PbH4O2Br2 (C2/m)

PbH4O2Br2 was derived from SrH4O2Br2 (C2/m; itself a constructed crystal) by replacing Sr by Pb.

PBEsol: plane-wave DFT (VASP), gave the structure
HSE06: hybrid DFT (VASP), at the PBEsol geometry
MACE-MPA-0: machine-learned potential, relaxed for itself

Computing times, on virtual CPUs of a shared AMD EPYC server
Method | k-points | One run
PBEsol (VASP) | 4×4×6 | 1.8 min on 1 CPU
HSE06 (VASP) | 2×2×4 | 2.2 min on 4 CPUs
DD-RSH-CAM (VASP) | 2×2×4 | 2.7 min on 4 CPUs
HSE06+BSE (VASP) | 3×3×5 | 4.9 min on 16 CPUs
MACE-MPA-0 | n/a | under 1 s on 1 CPU
One run is the wall time to compute the 9-atom cell from scratch, at fixed geometry with those k-points, plus any analysis of its bands, orbitals and charges, which differs between methods. One run of DD-RSH-CAM (VASP) leaves out the run for its permittivity. The time of a method with +BSE in its name includes its semilocal bands and screening, but not the run whose gap it borrows.

Spin-orbit coupling is left out of the properties listed below, though the crystal holds Pb. The formation energy's elemental references include the Br2 molecule.

The crystal is monoclinic (C2/m). Its primitive cell in extended XYZ format, in Å:
9
Lattice="4.875 -4.7251 -0.0669 4.875 4.7251 -0.0669 -1.6289 0 4.0363" pbc="T T T"
H 5.56 -1.629 0.332
H 2.561 1.629 3.57
H 2.561 -1.629 3.57
H 5.56 1.629 0.332
O 4.875 -2.223 -0.067
O 4.875 2.223 -0.067
Br 1.138 0 2.8
Br 6.983 0 1.103
Pb 0 0 0

Band gap (eV): PBEsol gives 3.26, HSE06 gives 4.29
Formation energy (eV/atom): PBEsol gives −1.047, MACE-MPA-0 gives −1.138
Volume per atom (Å³): PBEsol gives 20.55, MACE-MPA-0 gives 20.53
Bulk modulus (GPa): MACE-MPA-0 gives 11

In PBEsol the gap is indirect; the valence edge is mainly Br p; the conduction edge is mainly Pb p. The hybrid DD-RSH-CAM in the program VASP disagrees on the band gap, giving 5.66 eV. r2SCAN in the program VASP has no result, as its relaxation didn't settle in 14 steps. r2SCAN in the program GPAW has no result, as its relaxation didn't settle in 14 steps. Excitons were added by the Bethe-Salpeter equation (HSE06+BSE, in VASP), on PBEsol bands moved rigidly to the gap of HSE06. In tests, such excitons' binding energies lay up to 35% above those of published calculations. The ions are held still. In a polar crystal their screening weakens the real binding, at times severalfold if it is well under 1 eV. The equation's k-mesh and limited bands can put its refractive index 5% off, or 10% near the absorption edge. HSE06's gap is often 1 to 3 eV too narrow in a wide-gap crystal, and about 1 eV in a thin film, which puts the excitons too low by as much, and an index up to 15% too high. In HSE06+BSE, the lowest direct exciton's binding energy is 0.96 eV, the lowest bright exciton's energy is 3.76 eV and the mean refractive index at 589 nm is 2.07. The binding energy counts from the smallest direct gap, and that exciton is bright.

At 0 K, PBEsol finds it unstable, with imaginary vibration at the zone centre (down to 26i cm⁻¹).